CaAlGa3 (I-4m2)

CaAlGa3 was derived from CaMgGa3 (I-4m2; itself a constructed crystal) by replacing Mg by Al.

We optimised the atoms and lattice with plane-wave r2SCAN in our DFT code, keeping the symmetry. For comparison we relaxed it with PBEsol (our DFT code).

Computing times, on virtual CPUs of a shared AMD EPYC server
Method | k-points | One run
r2SCAN (our DFT code) | 9×9×9 | 50 s on 1 CPU
PBEsol (our DFT code) | 9×9×9 | 36 s on 1 CPU
r2SCAN+SOC (our DFT code) | 9×9×9 | 1.9 min on 1 CPU
HSE06 (our DFT code) | 7×7×7 | 52 s on 4 CPUs
One run is the wall time to compute the 5-atom cell from scratch, at fixed geometry with those k-points, plus any analysis of its bands, orbitals and charges, which differs between methods.

The plasma energy is the unscreened one, from the bands' slopes on the Fermi surface, which was sampled on a fine grid of its own, and not on the k-mesh. It is not the plasmon's energy, which is shifted by transitions between bands. Among metals that have been measured, Drude fits to optical data mostly come within 10% of such values for simple and noble metals. They are up to about 40% lower for transition metals and their compounds, and lower still for strongly correlated ones. The mean over directions is a root mean square, and can be far from the value in any one direction: here the values in the basal plane and along c differ by a factor of up to 1.8. The product ρλ of resistivity and mean free path follows from the Fermi surface alone, which was sampled on a fine grid of its own, and not on the k-mesh. It assumes one mean free path λ for all electrons, and gives neither ρ nor λ by itself. The smaller it is, the less resistivity a thin film's or wire's surfaces add. As a guide to real films it is rough: among metals that have been measured, fits to resistivity against thickness match it for some, and are larger for most, at times tenfold. The mean over directions is a harmonic one, and can be far from the value in any one direction: here the values in the basal plane and along c differ by a factor of up to 2.6.

Formation energy (eV/atom): r2SCAN gives −0.406, PBEsol gives −0.373
Volume per atom (Å³): r2SCAN gives 19.81, PBEsol gives 19.56
Drude plasma energy (mean over directions), in eV: r2SCAN gives 4.93, PBEsol gives 5.10
Resistivity times mean free path, ρλ (mean over directions), in 10⁻¹⁶ Ω m²: r2SCAN gives 19.3, PBEsol gives 17.0

It has no band gap in r2SCAN. It has none in HSE06 either.

At 0 K, PBEsol finds it unstable against strain, though PBEsol in the program VASP finds no imaginary vibration at the zone centre.

Tetragonal, I-4m2 (No. 119), with a = 4.283 Å, c = 10.796 Å
Al 2c (0, 1/2, 1/4)
Ca 2a (0, 0, 0)
Ga 2d (1/2, 0, 1/4), 4e (0, 0, 0.3863)